Relaxed surfaces of Sc10Se19 (P42/n)

Miller indices refer to the conventional cell with roughly a = 8.9 Å, c = 16.1 Å. A slab's termination, or an adsorbate's site, needn't be the most stable one. Unless it was free, the lattice is the bulk crystal's, which may come from another functional.

A (001) slab with O added as an adsorbate (1 O, 20 Sc and 38 Se atoms), relaxed in r2SCAN+rVV10 with the first 39 atoms held:
59
Lattice="8.6857 0 0 0 8.6857 0 0 0 28.6809" pbc="T T F"
Se 7.377 4.851 6.127
Se 2.171 6.514 6.131
Se 5.651 8.178 6.127
Se 0.378 1.323 6.167
Se 3.965 3.02 6.167
Sc 4.811 5.568 6.973
Sc 8.218 7.461 6.973
Sc 6.514 2.171 7.114
Sc 3.041 0.326 7.168
Sc 1.302 4.016 7.168
Se 2.171 2.171 9.149
Se 0.223 5.817 9.146
Se 4.12 7.211 9.146
Se 7.219 0.212 9.189
Se 4.869 1.145 9.151
Se 8.159 3.198 9.151
Se 5.81 4.131 9.189
Se 3.197 4.856 9.17
Se 1.146 8.173 9.17
Sc 0.364 1.311 11.219
Sc 3.978 3.032 11.219
Sc 2.171 6.514 11.247
Sc 7.418 4.79 11.389
Sc 5.61 8.238 11.389
Se 3.035 0.421 12.031
Se 1.308 3.922 12.031
Se 6.514 2.171 12.113
Se 4.809 5.655 12.131
Se 8.219 7.374 12.131
Se 0.466 1.312 14.05
Se 3.877 3.031 14.05
Se 2.171 6.514 14.068
Se 7.378 4.764 14.15
Se 5.651 8.265 14.15
Sc 3.075 0.448 14.792
Sc 1.267 3.895 14.792
Sc 6.514 2.171 14.934
Sc 4.707 5.654 14.962
Sc 8.321 7.375 14.962
Se 5.474 3.737 16.93
Se 2.919 4.611 16.943
Se 7.564 0.611 16.971
Se 8.483 3.002 17.008
Se 0.53 5.508 16.96
Se 6.434 6.528 17.02
Se 4.453 1.428 17.108
Se 3.736 7.577 17.144
Se 1.45 8.535 17.151
Sc 5.796 8.491 18.928
Sc 1.748 6.532 19.13
Sc 0.325 1.533 19.195
Sc 6.888 4.764 19.152
Sc 3.986 3.397 19.259
O 5.104 4.892 19.741
Se 8.084 7.359 20.038
Se 6.561 2.124 20.109
Se 1.373 4.042 20.111
Se 2.644 1.3 20.579
Se 3.69 7.799 20.606

A (001) slab with O added as an adsorbate (1 O, 20 Sc and 38 Se atoms), relaxed in r2SCAN+rVV10 with the first 39 atoms held:
59
Lattice="8.6857 0 0 0 8.6857 0 0 0 28.6809" pbc="T T F"
Se 7.377 4.851 6.127
Se 2.171 6.514 6.131
Se 5.651 8.178 6.127
Se 0.378 1.323 6.167
Se 3.965 3.02 6.167
Sc 4.811 5.568 6.973
Sc 8.218 7.461 6.973
Sc 6.514 2.171 7.114
Sc 3.041 0.326 7.168
Sc 1.302 4.016 7.168
Se 2.171 2.171 9.149
Se 0.223 5.817 9.146
Se 4.12 7.211 9.146
Se 7.219 0.212 9.189
Se 4.869 1.145 9.151
Se 8.159 3.198 9.151
Se 5.81 4.131 9.189
Se 3.197 4.856 9.17
Se 1.146 8.173 9.17
Sc 0.364 1.311 11.219
Sc 3.978 3.032 11.219
Sc 2.171 6.514 11.247
Sc 7.418 4.79 11.389
Sc 5.61 8.238 11.389
Se 3.035 0.421 12.031
Se 1.308 3.922 12.031
Se 6.514 2.171 12.113
Se 4.809 5.655 12.131
Se 8.219 7.374 12.131
Se 0.466 1.312 14.05
Se 3.877 3.031 14.05
Se 2.171 6.514 14.068
Se 7.378 4.764 14.15
Se 5.651 8.265 14.15
Sc 3.075 0.448 14.792
Sc 1.267 3.895 14.792
Sc 6.514 2.171 14.934
Sc 4.707 5.654 14.962
Sc 8.321 7.375 14.962
Se 4.569 1.524 17.011
Se 5.463 3.832 17.006
Se 2.79 4.587 17.018
Se 6.477 6.499 17.001
Se 3.837 7.551 17
Se 1.537 8.488 16.956
Se 7.563 0.45 17.063
Se 8.472 2.779 17.054
Se 0.468 5.513 17.1
Sc 7.335 4.481 18.992
Sc 5.529 8.397 19.007
Sc 2.111 6.717 19.101
Sc 3.8 3.192 19.186
Sc 0.541 1.136 19.27
O 0.487 7.78 19.818
Se 3.134 0.604 20.082
Se 6.608 2.071 20.082
Se 1.316 3.854 20.078
Se 4.722 5.676 20.072
Se 7.485 6.937 20.283

A (001) slab with O added as an adsorbate (1 O, 20 Sc and 38 Se atoms), relaxed in r2SCAN+rVV10 with the first 39 atoms held:
59
Lattice="8.6857 0 0 0 8.6857 0 0 0 28.6809" pbc="T T F"
Se 7.377 4.851 6.127
Se 2.171 6.514 6.131
Se 5.651 8.178 6.127
Se 0.378 1.323 6.167
Se 3.965 3.02 6.167
Sc 4.811 5.568 6.973
Sc 8.218 7.461 6.973
Sc 6.514 2.171 7.114
Sc 3.041 0.326 7.168
Sc 1.302 4.016 7.168
Se 2.171 2.171 9.149
Se 0.223 5.817 9.146
Se 4.12 7.211 9.146
Se 7.219 0.212 9.189
Se 4.869 1.145 9.151
Se 8.159 3.198 9.151
Se 5.81 4.131 9.189
Se 3.197 4.856 9.17
Se 1.146 8.173 9.17
Sc 0.364 1.311 11.219
Sc 3.978 3.032 11.219
Sc 2.171 6.514 11.247
Sc 7.418 4.79 11.389
Sc 5.61 8.238 11.389
Se 3.035 0.421 12.031
Se 1.308 3.922 12.031
Se 6.514 2.171 12.113
Se 4.809 5.655 12.131
Se 8.219 7.374 12.131
Se 0.466 1.312 14.05
Se 3.877 3.031 14.05
Se 2.171 6.514 14.068
Se 7.378 4.764 14.15
Se 5.651 8.265 14.15
Sc 3.075 0.448 14.792
Sc 1.267 3.895 14.792
Sc 6.514 2.171 14.934
Sc 4.707 5.654 14.962
Sc 8.321 7.375 14.962
Se 5.43 3.757 16.949
Se 7.572 0.571 16.992
Se 4.508 1.462 17.017
Se 2.851 4.526 16.986
Se 3.857 7.507 16.989
Se 1.477 8.444 17.024
Se 8.473 2.956 17.055
Se 0.565 5.465 17.061
Se 6.536 6.479 17.124
Sc 5.677 8.48 18.937
Sc 7.001 4.534 19.03
Sc 2.431 6.474 19.054
Sc 0.681 1.357 19.188
Sc 3.661 2.836 19.266
O 1.804 2.847 19.561
Se 6.598 2.133 20.08
Se 4.595 5.298 20.09
Se 3.23 0.132 20.168
Se 7.885 8.043 20.518
Se 0.211 5.838 20.556

A (001) slab with S added as an adsorbate (1 S, 20 Sc and 38 Se atoms), relaxed in r2SCAN+rVV10 with the first 39 atoms held:
59
Lattice="8.6857 0 0 0 8.6857 0 0 0 28.6809" pbc="T T F"
Se 7.377 4.851 6.127
Se 2.171 6.514 6.131
Se 5.651 8.178 6.127
Se 0.378 1.323 6.167
Se 3.965 3.02 6.167
Sc 4.811 5.568 6.973
Sc 8.218 7.461 6.973
Sc 6.514 2.171 7.114
Sc 3.041 0.326 7.168
Sc 1.302 4.016 7.168
Se 2.171 2.171 9.149
Se 0.223 5.817 9.146
Se 4.12 7.211 9.146
Se 7.219 0.212 9.189
Se 4.869 1.145 9.151
Se 8.159 3.198 9.151
Se 5.81 4.131 9.189
Se 3.197 4.856 9.17
Se 1.146 8.173 9.17
Sc 0.364 1.311 11.219
Sc 3.978 3.032 11.219
Sc 2.171 6.514 11.247
Sc 7.418 4.79 11.389
Sc 5.61 8.238 11.389
Se 3.035 0.421 12.031
Se 1.308 3.922 12.031
Se 6.514 2.171 12.113
Se 4.809 5.655 12.131
Se 8.219 7.374 12.131
Se 0.466 1.312 14.05
Se 3.877 3.031 14.05
Se 2.171 6.514 14.068
Se 7.378 4.764 14.15
Se 5.651 8.265 14.15
Sc 3.075 0.448 14.792
Sc 1.267 3.895 14.792
Sc 6.514 2.171 14.934
Sc 4.707 5.654 14.962
Sc 8.321 7.375 14.962
Se 2.988 4.506 16.946
Se 7.523 0.596 16.966
Se 8.504 2.967 17.02
Se 5.486 3.714 16.997
Se 0.615 5.49 17.017
Se 6.465 6.515 16.962
Se 1.43 8.53 17.001
Se 4.474 1.356 17.162
Se 3.689 7.538 17.182
Sc 7.292 4.769 18.941
Sc 5.842 8.316 19.031
Sc 0.385 1.275 19.182
Sc 2.214 6.128 19.164
Sc 4.134 3.039 19.339
Se 4.798 5.582 20.035
Se 8.126 7.183 20.013
Se 6.76 2.276 20.092
Se 1.571 3.605 20.073
S 4.171 0.778 20.62
Se 2.147 8.446 20.61

A (001) slab with S added as an adsorbate (1 S, 20 Sc and 38 Se atoms), relaxed in r2SCAN+rVV10 with the first 39 atoms held:
59
Lattice="8.6857 0 0 0 8.6857 0 0 0 28.6809" pbc="T T F"
Se 7.377 4.851 6.127
Se 2.171 6.514 6.131
Se 5.651 8.178 6.127
Se 0.378 1.323 6.167
Se 3.965 3.02 6.167
Sc 4.811 5.568 6.973
Sc 8.218 7.461 6.973
Sc 6.514 2.171 7.114
Sc 3.041 0.326 7.168
Sc 1.302 4.016 7.168
Se 2.171 2.171 9.149
Se 0.223 5.817 9.146
Se 4.12 7.211 9.146
Se 7.219 0.212 9.189
Se 4.869 1.145 9.151
Se 8.159 3.198 9.151
Se 5.81 4.131 9.189
Se 3.197 4.856 9.17
Se 1.146 8.173 9.17
Sc 0.364 1.311 11.219
Sc 3.978 3.032 11.219
Sc 2.171 6.514 11.247
Sc 7.418 4.79 11.389
Sc 5.61 8.238 11.389
Se 3.035 0.421 12.031
Se 1.308 3.922 12.031
Se 6.514 2.171 12.113
Se 4.809 5.655 12.131
Se 8.219 7.374 12.131
Se 0.466 1.312 14.05
Se 3.877 3.031 14.05
Se 2.171 6.514 14.068
Se 7.378 4.764 14.15
Se 5.651 8.265 14.15
Sc 3.075 0.448 14.792
Sc 1.267 3.895 14.792
Sc 6.514 2.171 14.934
Sc 4.707 5.654 14.962
Sc 8.321 7.375 14.962
Se 7.553 0.574 16.999
Se 4.554 1.426 17.007
Se 5.456 3.776 16.985
Se 6.502 6.505 16.985
Se 3.828 7.509 16.964
Se 1.476 8.452 16.966
Se 8.509 2.924 17.127
Se 2.852 4.505 17.082
Se 0.546 5.478 17.078
Sc 7.198 4.747 19.02
Sc 5.7 8.322 18.984
Sc 2.303 6.543 19.068
Sc 0.468 1.076 19.199
Sc 4.09 2.901 19.267
Se 4.732 5.521 20.02
Se 3.203 0.195 20.098
Se 6.554 2.158 20.07
Se 8.114 7.49 20.053
S 1.818 2.841 20.443
Se 0.777 4.847 20.57

A (001) slab with S added as an adsorbate (1 S, 20 Sc and 38 Se atoms), relaxed in r2SCAN+rVV10 with the first 39 atoms held:
59
Lattice="8.6857 0 0 0 8.6857 0 0 0 28.6809" pbc="T T F"
Se 7.377 4.851 6.127
Se 2.171 6.514 6.131
Se 5.651 8.178 6.127
Se 0.378 1.323 6.167
Se 3.965 3.02 6.167
Sc 4.811 5.568 6.973
Sc 8.218 7.461 6.973
Sc 6.514 2.171 7.114
Sc 3.041 0.326 7.168
Sc 1.302 4.016 7.168
Se 2.171 2.171 9.149
Se 0.223 5.817 9.146
Se 4.12 7.211 9.146
Se 7.219 0.212 9.189
Se 4.869 1.145 9.151
Se 8.159 3.198 9.151
Se 5.81 4.131 9.189
Se 3.197 4.856 9.17
Se 1.146 8.173 9.17
Sc 0.364 1.311 11.219
Sc 3.978 3.032 11.219
Sc 2.171 6.514 11.247
Sc 7.418 4.79 11.389
Sc 5.61 8.238 11.389
Se 3.035 0.421 12.031
Se 1.308 3.922 12.031
Se 6.514 2.171 12.113
Se 4.809 5.655 12.131
Se 8.219 7.374 12.131
Se 0.466 1.312 14.05
Se 3.877 3.031 14.05
Se 2.171 6.514 14.068
Se 7.378 4.764 14.15
Se 5.651 8.265 14.15
Sc 3.075 0.448 14.792
Sc 1.267 3.895 14.792
Sc 6.514 2.171 14.934
Sc 4.707 5.654 14.962
Sc 8.321 7.375 14.962
Se 4.605 1.497 16.987
Se 8.454 2.849 17.027
Se 5.476 3.828 16.986
Se 2.813 4.549 16.971
Se 6.508 6.501 17.033
Se 3.861 7.546 17.011
Se 1.535 8.468 17.024
Se 7.61 0.477 17.092
Se 0.474 5.504 17.071
Sc 7.275 4.576 19.036
Sc 2.306 6.441 19.014
Sc 5.606 8.404 19.043
Sc 0.592 1.438 19.212
Sc 3.885 3.085 19.17
Se 4.577 5.521 20.04
Se 3.214 0.625 20.086
Se 6.572 2.143 20.067
Se 1.291 3.877 20.064
S 7.22 6.828 20.402
Se 0.57 7.797 20.582

A (001) slab (20 Sc and 38 Se atoms), relaxed in r2SCAN+rVV10 with the first 39 atoms held:
58
Lattice="8.6857 0 0 0 8.6857 0 0 0 28.6809" pbc="T T F"
Se 7.377 4.851 6.127
Se 2.171 6.514 6.131
Se 5.651 8.178 6.127
Se 0.378 1.323 6.167
Se 3.965 3.02 6.167
Sc 4.811 5.568 6.973
Sc 8.218 7.461 6.973
Sc 6.514 2.171 7.114
Sc 3.041 0.326 7.168
Sc 1.302 4.016 7.168
Se 2.171 2.171 9.149
Se 0.223 5.817 9.146
Se 4.12 7.211 9.146
Se 7.219 0.212 9.189
Se 4.869 1.145 9.151
Se 8.159 3.198 9.151
Se 5.81 4.131 9.189
Se 3.197 4.856 9.17
Se 1.146 8.173 9.17
Sc 0.364 1.311 11.219
Sc 3.978 3.032 11.219
Sc 2.171 6.514 11.247
Sc 7.418 4.79 11.389
Sc 5.61 8.238 11.389
Se 3.035 0.421 12.031
Se 1.308 3.922 12.031
Se 6.514 2.171 12.113
Se 4.809 5.655 12.131
Se 8.219 7.374 12.131
Se 0.466 1.312 14.05
Se 3.877 3.031 14.05
Se 2.171 6.514 14.068
Se 7.378 4.764 14.15
Se 5.651 8.265 14.15
Sc 3.075 0.448 14.792
Sc 1.267 3.895 14.792
Sc 6.514 2.171 14.934
Sc 4.707 5.654 14.962
Sc 8.321 7.375 14.962
Se 7.546 0.529 17.022
Se 4.565 1.476 17.038
Se 8.463 2.868 17.036
Se 5.483 3.815 17.021
Se 2.875 4.548 16.991
Se 0.537 5.481 17.02
Se 6.516 6.516 17.028
Se 3.805 7.548 17.024
Se 1.47 8.479 16.991
Sc 7.385 4.668 19.013
Sc 5.645 8.361 19.015
Sc 2.174 6.512 19.06
Sc 0.467 1.227 19.21
Sc 3.873 3.117 19.207
Se 4.717 5.673 20.006
Se 8.305 7.361 20.008
Se 3.031 0.514 20.056
Se 6.514 2.174 20.058
Se 1.305 3.84 20.054

A (001) slab (20 Sc and 38 Se atoms), relaxed in HSE06+D4 with the first 39 atoms held:
58
Lattice="8.6857 0 0 0 8.6857 0 0 0 28.6809" pbc="T T F"
Se 7.377 4.851 6.127
Se 2.171 6.514 6.131
Se 5.651 8.178 6.127
Se 0.378 1.323 6.167
Se 3.965 3.02 6.167
Sc 4.811 5.568 6.973
Sc 8.218 7.461 6.973
Sc 6.514 2.171 7.114
Sc 3.041 0.326 7.168
Sc 1.302 4.016 7.168
Se 2.171 2.171 9.149
Se 0.223 5.817 9.146
Se 4.12 7.211 9.146
Se 7.219 0.212 9.189
Se 4.869 1.145 9.151
Se 8.159 3.198 9.151
Se 5.81 4.131 9.189
Se 3.197 4.856 9.17
Se 1.146 8.173 9.17
Sc 0.364 1.311 11.219
Sc 3.978 3.032 11.219
Sc 2.171 6.514 11.247
Sc 7.418 4.79 11.389
Sc 5.61 8.238 11.389
Se 3.035 0.421 12.031
Se 1.308 3.922 12.031
Se 6.514 2.171 12.113
Se 4.809 5.655 12.131
Se 8.219 7.374 12.131
Se 0.466 1.312 14.05
Se 3.877 3.031 14.05
Se 2.171 6.514 14.068
Se 7.378 4.764 14.15
Se 5.651 8.265 14.15
Sc 3.075 0.448 14.792
Sc 1.267 3.895 14.792
Sc 6.514 2.171 14.934
Sc 4.707 5.654 14.962
Sc 8.321 7.375 14.962
Se 7.564 0.531 16.983
Se 4.57 1.509 17.002
Se 8.459 2.834 17.002
Se 5.465 3.811 16.983
Se 2.837 4.555 16.959
Se 0.539 5.47 16.994
Se 6.514 6.514 16.997
Se 3.804 7.558 16.994
Se 1.506 8.473 16.959
Sc 7.375 4.65 18.947
Sc 5.653 8.379 18.947
Sc 2.171 6.514 19.011
Sc 0.489 1.22 19.155
Sc 3.854 3.123 19.155
Se 4.708 5.664 19.932
Se 8.321 7.364 19.932
Se 3.045 0.517 19.99
Se 6.514 2.171 19.983
Se 1.298 3.826 19.99

A (001) slab with S added as an adsorbate (1 S, 20 Sc and 38 Se atoms), relaxed in HSE06+D4 with the first 39 atoms held:
59
Lattice="8.6857 0 0 0 8.6857 0 0 0 28.6809" pbc="T T F"
Se 7.377 4.851 6.127
Se 2.171 6.514 6.131
Se 5.651 8.178 6.127
Se 0.378 1.323 6.167
Se 3.965 3.02 6.167
Sc 4.811 5.568 6.973
Sc 8.218 7.461 6.973
Sc 6.514 2.171 7.114
Sc 3.041 0.326 7.168
Sc 1.302 4.016 7.168
Se 2.171 2.171 9.149
Se 0.223 5.817 9.146
Se 4.12 7.211 9.146
Se 7.219 0.212 9.189
Se 4.869 1.145 9.151
Se 8.159 3.198 9.151
Se 5.81 4.131 9.189
Se 3.197 4.856 9.17
Se 1.146 8.173 9.17
Sc 0.364 1.311 11.219
Sc 3.978 3.032 11.219
Sc 2.171 6.514 11.247
Sc 7.418 4.79 11.389
Sc 5.61 8.238 11.389
Se 3.035 0.421 12.031
Se 1.308 3.922 12.031
Se 6.514 2.171 12.113
Se 4.809 5.655 12.131
Se 8.219 7.374 12.131
Se 0.466 1.312 14.05
Se 3.877 3.031 14.05
Se 2.171 6.514 14.068
Se 7.378 4.764 14.15
Se 5.651 8.265 14.15
Sc 3.075 0.448 14.792
Sc 1.267 3.895 14.792
Sc 6.514 2.171 14.934
Sc 4.707 5.654 14.962
Sc 8.321 7.375 14.962
Se 5.437 3.778 16.939
Se 3.839 7.524 16.938
Se 1.523 8.435 16.927
Se 7.572 0.568 16.967
Se 4.558 1.466 16.966
Se 2.795 4.515 17.049
Se 0.528 5.462 17.044
Se 6.499 6.508 16.956
Se 8.503 2.87 17.094
Sc 7.186 4.714 18.948
Sc 5.715 8.357 18.926
Sc 2.296 6.536 19.009
Sc 0.521 1.05 19.138
Sc 4.082 2.918 19.219
Se 4.722 5.514 19.945
Se 3.197 0.202 20.023
Se 6.541 2.153 19.994
Se 8.136 7.487 19.972
S 1.814 2.844 20.37
Se 0.765 4.826 20.482
